Relaxed structures from a DFT study of the etch step *Ti + *OH + HF(g) → *Ti-F + H2O(g) (HF turning OH into H2O; once the site has reacted with 1 HF) on bare anatase TiO2(001)

They can include metastable forms and reference structures, such as a clean host or a free molecule. Learned potentials proposed many of the starting structures, and made any amorphous part.

A slab (FHO72Ti36), relaxed in r2SCAN+rVV10 with the first 54 atoms held:
110
Lattice="11.3252 0 0 0 11.3252 0 0 0 22.5" pbc="T T F"
O 3.769 2.027 6
O 7.544 2.027 6
O 11.319 2.027 6
O 3.769 5.802 6
O 7.544 5.802 6
O 11.319 5.802 6
O 3.769 9.577 6
O 7.544 9.577 6
O 11.319 9.577 6
Ti 3.769 3.681 6.552
Ti 7.544 3.681 6.552
Ti 11.319 3.681 6.552
Ti 3.769 7.456 6.552
Ti 7.544 7.456 6.552
Ti 11.319 7.456 6.552
Ti 3.769 11.231 6.552
Ti 7.544 11.231 6.552
Ti 11.319 11.231 6.552
O 1.882 0.134 6.915
O 5.657 0.134 6.915
O 9.432 0.134 6.915
O 1.882 3.909 6.915
O 5.657 3.909 6.915
O 9.432 3.909 6.915
O 1.882 7.684 6.915
O 5.657 7.684 6.915
O 9.432 7.684 6.915
O 3.769 3.637 8.476
O 7.544 3.637 8.476
O 11.319 3.637 8.476
O 3.769 7.412 8.476
O 7.544 7.412 8.476
O 11.319 7.412 8.476
O 3.769 11.187 8.476
O 7.544 11.187 8.476
O 11.319 11.187 8.476
Ti 1.881 3.761 8.87
Ti 5.657 3.761 8.87
Ti 9.432 3.761 8.87
Ti 1.881 7.536 8.87
Ti 5.657 7.536 8.87
Ti 9.432 7.536 8.87
Ti 1.881 11.311 8.87
Ti 5.657 11.311 8.87
Ti 9.432 11.311 8.87
O 1.881 1.839 9.29
O 5.657 1.839 9.29
O 9.432 1.839 9.29
O 1.881 5.614 9.29
O 5.657 5.614 9.29
O 9.432 5.614 9.29
O 1.881 9.389 9.29
O 5.657 9.389 9.29
O 9.432 9.389 9.29
O 1.892 3.731 10.852
O 5.66 3.722 10.859
O 9.427 3.731 10.852
O 1.92 7.502 10.85
O 5.66 7.51 10.86
O 9.398 7.501 10.85
O 1.813 11.278 10.872
O 5.659 11.275 10.859
O 9.506 11.278 10.872
Ti 1.914 5.635 11.248
Ti 9.404 5.637 11.249
Ti 1.844 1.862 11.29
Ti 5.659 1.873 11.288
Ti 9.474 1.864 11.29
Ti 5.66 5.652 11.267
Ti 1.85 9.413 11.277
Ti 5.66 9.429 11.291
Ti 9.469 9.415 11.278
O 11.322 5.588 11.622
O 3.762 1.738 11.678
O 7.557 1.737 11.678
O 11.322 1.894 11.715
O 3.784 5.522 11.658
O 7.535 5.522 11.658
O 11.322 9.214 11.677
O 3.754 9.333 11.685
O 7.564 9.333 11.685
O 1.87 2.047 13.242
O 5.659 1.998 13.245
O 9.448 2.047 13.242
O 1.889 5.761 13.196
O 5.659 5.801 13.227
O 9.43 5.761 13.196
O 5.659 9.541 13.243
O 1.828 9.499 13.254
O 9.49 9.5 13.254
Ti 11.322 5.689 13.511
Ti 3.758 1.776 13.588
Ti 7.56 1.776 13.588
Ti 3.78 5.566 13.591
Ti 7.539 5.565 13.591
Ti 3.756 9.335 13.596
Ti 7.562 9.335 13.596
Ti 11.322 2.318 13.729
Ti 11.322 9.078 13.691
O 3.738 0.108 14.114
O 7.579 0.109 14.114
O 3.779 3.917 14.135
O 7.539 3.916 14.136
O 3.757 7.673 14.135
O 7.561 7.673 14.134
O 11.322 7.411 14.244
O 11.322 4.045 14.27
O 11.322 1.356 15.207
F 11.322 10.062 15.214
H 11.323 0.391 15.354

A slab (FHO72Ti36), relaxed in r2SCAN+rVV10 with the first 54 atoms held:
110
Lattice="11.3252 0 0 0 11.3252 0 0 0 25" pbc="T T F"
O 3.769 2.027 6
O 7.544 2.027 6
O 11.319 2.027 6
O 3.769 5.802 6
O 7.544 5.802 6
O 11.319 5.802 6
O 3.769 9.577 6
O 7.544 9.577 6
O 11.319 9.577 6
Ti 3.769 3.681 6.552
Ti 7.544 3.681 6.552
Ti 11.319 3.681 6.552
Ti 3.769 7.456 6.552
Ti 7.544 7.456 6.552
Ti 11.319 7.456 6.552
Ti 3.769 11.231 6.552
Ti 7.544 11.231 6.552
Ti 11.319 11.231 6.552
O 1.882 0.134 6.915
O 5.657 0.134 6.915
O 9.432 0.134 6.915
O 1.882 3.909 6.915
O 5.657 3.909 6.915
O 9.432 3.909 6.915
O 1.882 7.684 6.915
O 5.657 7.684 6.915
O 9.432 7.684 6.915
O 3.769 3.637 8.476
O 7.544 3.637 8.476
O 11.319 3.637 8.476
O 3.769 7.412 8.476
O 7.544 7.412 8.476
O 11.319 7.412 8.476
O 3.769 11.187 8.476
O 7.544 11.187 8.476
O 11.319 11.187 8.476
Ti 1.881 3.761 8.87
Ti 5.657 3.761 8.87
Ti 9.432 3.761 8.87
Ti 1.881 7.536 8.87
Ti 5.657 7.536 8.87
Ti 9.432 7.536 8.87
Ti 1.881 11.311 8.87
Ti 5.657 11.311 8.87
Ti 9.432 11.311 8.87
O 1.881 1.839 9.29
O 5.657 1.839 9.29
O 9.432 1.839 9.29
O 1.881 5.614 9.29
O 5.657 5.614 9.29
O 9.432 5.614 9.29
O 1.881 9.389 9.29
O 5.657 9.389 9.29
O 9.432 9.389 9.29
O 1.892 3.731 10.852
O 5.66 3.722 10.859
O 9.426 3.731 10.852
O 1.92 7.502 10.85
O 5.66 7.51 10.86
O 9.398 7.501 10.85
O 1.813 11.278 10.873
O 5.659 11.275 10.86
O 9.506 11.278 10.873
Ti 1.914 5.635 11.248
Ti 9.404 5.636 11.249
Ti 1.844 1.862 11.29
Ti 5.659 1.872 11.288
Ti 9.474 1.863 11.29
Ti 5.659 5.651 11.268
Ti 1.85 9.412 11.277
Ti 5.659 9.428 11.291
Ti 9.469 9.414 11.278
O 11.322 5.589 11.622
O 3.762 1.737 11.678
O 7.557 1.737 11.678
O 11.321 1.894 11.714
O 3.784 5.522 11.658
O 7.535 5.522 11.658
O 11.321 9.214 11.677
O 3.754 9.333 11.685
O 7.564 9.333 11.685
O 1.87 2.046 13.242
O 5.659 1.997 13.245
O 9.448 2.046 13.242
O 1.889 5.761 13.196
O 5.659 5.801 13.227
O 9.429 5.761 13.196
O 5.659 9.541 13.243
O 1.828 9.499 13.254
O 9.49 9.499 13.254
Ti 11.322 5.689 13.511
Ti 3.758 1.776 13.588
Ti 7.56 1.776 13.588
Ti 3.78 5.566 13.591
Ti 7.539 5.565 13.591
Ti 3.756 9.334 13.596
Ti 7.562 9.334 13.596
Ti 11.322 2.318 13.729
Ti 11.321 9.078 13.692
O 3.739 0.108 14.113
O 7.579 0.108 14.114
O 3.779 3.917 14.135
O 7.54 3.916 14.136
O 3.756 7.673 14.135
O 7.561 7.673 14.135
O 11.322 7.411 14.244
O 11.322 4.044 14.27
O 11.322 1.357 15.207
F 11.322 10.062 15.214
H 11.322 0.391 15.354

A slab (F2H2O72Ti36), relaxed in r2SCAN+rVV10 with the first 54 atoms held:
112
Lattice="11.3252 0 0 0 11.3252 0 0 0 25" pbc="T T F"
O 3.769 2.027 6
O 7.544 2.027 6
O 11.319 2.027 6
O 3.769 5.802 6
O 7.544 5.802 6
O 11.319 5.802 6
O 3.769 9.577 6
O 7.544 9.577 6
O 11.319 9.577 6
Ti 3.769 3.681 6.552
Ti 7.544 3.681 6.552
Ti 11.319 3.681 6.552
Ti 3.769 7.456 6.552
Ti 7.544 7.456 6.552
Ti 11.319 7.456 6.552
Ti 3.769 11.231 6.552
Ti 7.544 11.231 6.552
Ti 11.319 11.231 6.552
O 1.882 0.134 6.915
O 5.657 0.134 6.915
O 9.432 0.134 6.915
O 1.882 3.909 6.915
O 5.657 3.909 6.915
O 9.432 3.909 6.915
O 1.882 7.684 6.915
O 5.657 7.684 6.915
O 9.432 7.684 6.915
O 3.769 3.637 8.476
O 7.544 3.637 8.476
O 11.319 3.637 8.476
O 3.769 7.412 8.476
O 7.544 7.412 8.476
O 11.319 7.412 8.476
O 3.769 11.187 8.476
O 7.544 11.187 8.476
O 11.319 11.187 8.476
Ti 1.881 3.761 8.87
Ti 5.657 3.761 8.87
Ti 9.432 3.761 8.87
Ti 1.881 7.536 8.87
Ti 5.657 7.536 8.87
Ti 9.432 7.536 8.87
Ti 1.881 11.311 8.87
Ti 5.657 11.311 8.87
Ti 9.432 11.311 8.87
O 1.881 1.839 9.29
O 5.657 1.839 9.29
O 9.432 1.839 9.29
O 1.881 5.614 9.29
O 5.657 5.614 9.29
O 9.432 5.614 9.29
O 1.881 9.389 9.29
O 5.657 9.389 9.29
O 9.432 9.389 9.29
O 9.406 7.507 10.846
O 1.887 3.73 10.855
O 5.724 3.723 10.874
O 9.357 3.732 10.867
O 1.918 7.498 10.853
O 5.643 7.514 10.856
O 1.813 11.285 10.876
O 5.626 11.275 10.853
O 9.528 11.277 10.867
Ti 1.836 1.868 11.306
Ti 5.695 1.861 11.292
Ti 9.437 1.853 11.292
Ti 1.912 5.634 11.261
Ti 5.691 5.638 11.279
Ti 9.363 5.625 11.263
Ti 1.85 9.417 11.269
Ti 5.625 9.416 11.262
Ti 9.493 9.401 11.252
O 11.308 5.579 11.633
O 7.559 9.394 11.638
O 7.556 1.669 11.688
O 3.775 1.77 11.692
O 11.3 1.917 11.727
O 3.791 5.513 11.666
O 7.531 5.669 11.698
O 0.006 9.22 11.665
O 3.741 9.337 11.676
O 1.889 5.73 13.208
O 5.67 5.811 13.238
O 9.407 5.779 13.21
O 9.486 9.447 13.219
O 5.654 9.508 13.211
O 5.709 1.918 13.263
O 1.864 2.018 13.251
O 9.397 1.976 13.261
O 1.824 9.497 13.253
Ti 11.306 5.672 13.511
Ti 7.554 9.449 13.514
Ti 3.769 1.766 13.588
Ti 3.79 5.543 13.587
Ti 3.744 9.331 13.596
Ti 7.561 1.527 13.689
Ti 11.303 2.288 13.734
Ti 7.536 6.072 13.725
Ti -0.001 9.064 13.685
O 3.747 0.089 14.103
O 3.808 3.878 14.103
O 3.751 7.671 14.123
O 11.284 4.015 14.25
O 0.009 7.401 14.232
O 7.596 11.174 14.218
O 7.554 7.794 14.262
O 11.315 1.334 15.212
F 7.53 2.503 15.212
O 7.547 5.113 15.198
F 11.29 10.046 15.204
H 11.308 0.373 15.382
H 7.546 4.151 15.369

A slab (F2O71Ti36), relaxed in r2SCAN+rVV10 with the first 54 atoms held:
109
Lattice="11.3252 0 0 0 11.3252 0 0 0 25" pbc="T T F"
O 3.769 2.027 6
O 7.544 2.027 6
O 11.319 2.027 6
O 3.769 5.802 6
O 7.544 5.802 6
O 11.319 5.802 6
O 3.769 9.577 6
O 7.544 9.577 6
O 11.319 9.577 6
Ti 3.769 3.681 6.552
Ti 7.544 3.681 6.552
Ti 11.319 3.681 6.552
Ti 3.769 7.456 6.552
Ti 7.544 7.456 6.552
Ti 11.319 7.456 6.552
Ti 3.769 11.231 6.552
Ti 7.544 11.231 6.552
Ti 11.319 11.231 6.552
O 1.882 0.134 6.915
O 5.657 0.134 6.915
O 9.432 0.134 6.915
O 1.882 3.909 6.915
O 5.657 3.909 6.915
O 9.432 3.909 6.915
O 1.882 7.684 6.915
O 5.657 7.684 6.915
O 9.432 7.684 6.915
O 3.769 3.637 8.476
O 7.544 3.637 8.476
O 11.319 3.637 8.476
O 3.769 7.412 8.476
O 7.544 7.412 8.476
O 11.319 7.412 8.476
O 3.769 11.187 8.476
O 7.544 11.187 8.476
O 11.319 11.187 8.476
Ti 1.882 3.761 8.87
Ti 5.657 3.761 8.87
Ti 9.432 3.761 8.87
Ti 1.882 7.536 8.87
Ti 5.657 7.536 8.87
Ti 9.432 7.536 8.87
Ti 1.882 11.311 8.87
Ti 5.657 11.311 8.87
Ti 9.432 11.311 8.87
O 1.882 1.839 9.29
O 5.657 1.839 9.29
O 9.432 1.839 9.29
O 1.882 5.614 9.29
O 5.657 5.614 9.29
O 9.432 5.614 9.29
O 1.882 9.389 9.29
O 5.657 9.389 9.29
O 9.432 9.389 9.29
O 1.892 3.73 10.853
O 5.658 3.721 10.859
O 9.423 3.73 10.852
O 1.917 7.502 10.852
O 5.658 7.508 10.86
O 9.398 7.501 10.852
O 1.818 11.281 10.872
O 5.658 11.277 10.861
O 9.498 11.281 10.872
Ti 1.915 5.635 11.247
Ti 9.4 5.637 11.247
Ti 1.847 1.859 11.283
Ti 5.658 1.873 11.289
Ti 9.467 1.86 11.283
Ti 5.658 5.653 11.267
Ti 1.842 9.411 11.283
Ti 5.658 9.429 11.295
Ti 9.474 9.413 11.283
O 11.32 5.603 11.617
O 3.757 1.747 11.681
O 7.558 1.747 11.681
O 11.32 1.909 11.7
O 3.783 5.523 11.657
O 7.533 5.522 11.657
O 11.32 9.241 11.671
O 3.755 9.33 11.686
O 7.56 9.33 11.686
O 5.658 1.99 13.245
O 1.887 5.741 13.196
O 9.429 5.74 13.196
O 5.658 5.781 13.228
O 5.658 9.527 13.246
O 1.854 2.018 13.253
O 9.461 2.019 13.253
O 1.831 9.481 13.253
O 9.484 9.481 13.253
Ti 11.32 5.694 13.503
Ti 3.758 1.768 13.592
Ti 7.557 1.768 13.592
Ti 3.778 5.554 13.591
Ti 7.537 5.554 13.591
Ti 3.753 9.316 13.595
Ti 7.562 9.316 13.595
Ti 11.32 2.314 13.701
Ti 11.32 9.083 13.725
O 3.745 0.102 14.106
O 7.57 0.101 14.106
O 3.773 3.902 14.136
O 7.543 3.902 14.137
O 3.757 7.65 14.127
O 7.558 7.65 14.127
O 11.32 4.015 14.24
O 11.32 7.39 14.242
F 11.32 1.341 15.162
F 11.32 10.006 15.224

A slab (F2O71Ti36), relaxed in r2SCAN+rVV10 with the first 54 atoms held:
109
Lattice="11.3252 0 0 0 11.3252 0 0 0 25" pbc="T T F"
O 3.77 2.03 6
O 7.54 2.03 6
O 11.32 2.03 6
O 3.77 5.8 6
O 7.54 5.8 6
O 11.32 5.8 6
O 3.77 9.58 6
O 7.54 9.58 6
O 11.32 9.58 6
Ti 3.77 3.68 6.55
Ti 7.54 3.68 6.55
Ti 11.32 3.68 6.55
Ti 3.77 7.46 6.55
Ti 7.54 7.46 6.55
Ti 11.32 7.46 6.55
Ti 3.77 11.23 6.55
Ti 7.54 11.23 6.55
Ti 11.32 11.23 6.55
O 1.88 0.13 6.91
O 5.66 0.13 6.91
O 9.43 0.13 6.91
O 1.88 3.91 6.91
O 5.66 3.91 6.91
O 9.43 3.91 6.91
O 1.88 7.68 6.91
O 5.66 7.68 6.91
O 9.43 7.68 6.91
O 3.77 3.64 8.48
O 7.54 3.64 8.48
O 11.32 3.64 8.48
O 3.77 7.41 8.48
O 7.54 7.41 8.48
O 11.32 7.41 8.48
O 3.77 11.19 8.48
O 7.54 11.19 8.48
O 11.32 11.19 8.48
Ti 1.88 3.76 8.87
Ti 5.66 3.76 8.87
Ti 9.43 3.76 8.87
Ti 1.88 7.54 8.87
Ti 5.66 7.54 8.87
Ti 9.43 7.54 8.87
Ti 1.88 11.31 8.87
Ti 5.66 11.31 8.87
Ti 9.43 11.31 8.87
O 1.88 1.84 9.29
O 5.66 1.84 9.29
O 9.43 1.84 9.29
O 1.88 5.61 9.29
O 5.66 5.61 9.29
O 9.43 5.61 9.29
O 1.88 9.39 9.29
O 5.66 9.39 9.29
O 9.43 9.39 9.29
O 1.917 7.502 10.849
O 9.399 7.502 10.849
O 1.893 3.729 10.855
O 5.658 3.72 10.861
O 9.424 3.729 10.854
O 5.658 7.509 10.858
O 1.819 11.28 10.871
O 5.658 11.276 10.86
O 9.498 11.28 10.87
Ti 1.915 5.634 11.244
Ti 9.401 5.636 11.245
Ti 1.848 1.858 11.282
Ti 5.658 1.873 11.288
Ti 9.468 1.86 11.283
Ti 5.658 5.651 11.264
Ti 1.843 9.41 11.285
Ti 5.659 9.428 11.296
Ti 9.475 9.413 11.286
O 11.32 5.604 11.615
O 3.758 1.745 11.681
O 7.559 1.744 11.682
O 11.321 1.906 11.7
O 3.783 5.524 11.655
O 7.533 5.524 11.656
O 11.321 9.24 11.672
O 3.755 9.329 11.686
O 7.561 9.329 11.687
O 5.658 1.989 13.246
O 1.887 5.741 13.194
O 9.429 5.742 13.194
O 5.658 5.782 13.227
O 5.658 9.527 13.246
O 1.855 2.017 13.253
O 9.461 2.018 13.253
O 1.832 9.481 13.253
O 9.485 9.482 13.254
Ti 11.321 5.694 13.501
Ti 3.759 1.767 13.592
Ti 7.557 1.767 13.592
Ti 3.779 5.554 13.589
Ti 7.537 5.554 13.59
Ti 3.753 9.317 13.596
Ti 7.562 9.317 13.596
Ti 11.321 2.312 13.7
Ti 11.321 9.083 13.726
O 3.745 0.101 14.107
O 7.571 0.1 14.108
O 3.773 3.902 14.134
O 7.544 3.902 14.134
O 3.757 7.651 14.128
O 7.559 7.651 14.128
O 11.321 4.014 14.238
O 11.321 7.39 14.242
F 11.321 1.341 15.163
F 11.321 10.005 15.226

A slab (F2O71Ti36), relaxed in r2SCAN+rVV10 with the first 54 atoms held:
109
Lattice="11.3252 0 0 0 11.3252 0 0 0 25" pbc="T T F"
O 3.769 2.027 6
O 7.544 2.027 6
O 11.319 2.027 6
O 3.769 5.802 6
O 7.544 5.802 6
O 11.319 5.802 6
O 3.769 9.577 6
O 7.544 9.577 6
O 11.319 9.577 6
Ti 3.769 3.681 6.552
Ti 7.544 3.681 6.552
Ti 11.319 3.681 6.552
Ti 3.769 7.456 6.552
Ti 7.544 7.456 6.552
Ti 11.319 7.456 6.552
Ti 3.769 11.231 6.552
Ti 7.544 11.231 6.552
Ti 11.319 11.231 6.552
O 1.882 0.134 6.915
O 5.657 0.134 6.915
O 9.432 0.134 6.915
O 1.882 3.909 6.915
O 5.657 3.909 6.915
O 9.432 3.909 6.915
O 1.882 7.684 6.915
O 5.657 7.684 6.915
O 9.432 7.684 6.915
O 3.769 3.637 8.476
O 7.544 3.637 8.476
O 11.319 3.637 8.476
O 3.769 7.412 8.476
O 7.544 7.412 8.476
O 11.319 7.412 8.476
O 3.769 11.187 8.476
O 7.544 11.187 8.476
O 11.319 11.187 8.476
Ti 1.881 3.761 8.87
Ti 5.657 3.761 8.87
Ti 9.432 3.761 8.87
Ti 1.881 7.536 8.87
Ti 5.657 7.536 8.87
Ti 9.432 7.536 8.87
Ti 1.881 11.311 8.87
Ti 5.657 11.311 8.87
Ti 9.432 11.311 8.87
O 1.881 1.839 9.29
O 5.657 1.839 9.29
O 9.432 1.839 9.29
O 1.881 5.614 9.29
O 5.657 5.614 9.29
O 9.432 5.614 9.29
O 1.881 9.389 9.29
O 5.657 9.389 9.29
O 9.432 9.389 9.29
O 9.404 7.508 10.841
O 1.938 3.724 10.856
O 5.691 3.707 10.879
O 9.346 3.726 10.87
O 1.922 7.502 10.854
O 5.638 7.512 10.856
O 1.789 11.302 10.869
O 5.66 11.292 10.856
O 9.528 11.291 10.864
Ti 9.383 1.836 11.26
Ti 1.905 1.855 11.266
Ti 5.71 1.866 11.306
Ti 1.918 5.634 11.265
Ti 5.703 5.643 11.3
Ti 9.327 5.619 11.275
Ti 1.869 9.4 11.27
Ti 5.646 9.41 11.265
Ti 9.446 9.376 11.258
O 11.31 2.127 11.634
O 11.319 5.619 11.628
O 7.55 9.361 11.634
O 7.579 1.749 11.737
O 3.764 1.773 11.723
O 3.777 5.501 11.664
O 7.525 5.608 11.653
O 0 9.263 11.66
O 3.749 9.354 11.652
O 1.886 5.726 13.218
O 5.63 5.81 13.227
O 9.433 5.841 13.196
O 9.457 9.416 13.196
O 1.855 9.482 13.219
O 5.644 9.498 13.196
O 9.512 1.703 13.31
O 1.786 1.808 13.304
O 5.71 1.841 13.285
Ti 11.305 2.29 13.475
Ti 11.291 5.754 13.486
Ti 3.795 1.728 13.629
Ti 3.789 5.497 13.577
Ti 11.321 9.17 13.626
Ti 3.758 9.301 13.589
Ti 7.543 9.393 13.576
Ti 7.572 1.467 13.78
Ti 7.526 6.045 13.831
O 3.761 3.8 14.071
O 11.272 3.938 14.068
O 3.745 7.646 14.105
O 3.763 0.064 14.154
O 0.029 7.484 14.208
O 7.557 11.125 14.295
O 7.524 7.864 14.42
F 11.296 10.558 14.782
O 7.559 5.046 15.098
F 7.637 2.356 15.283
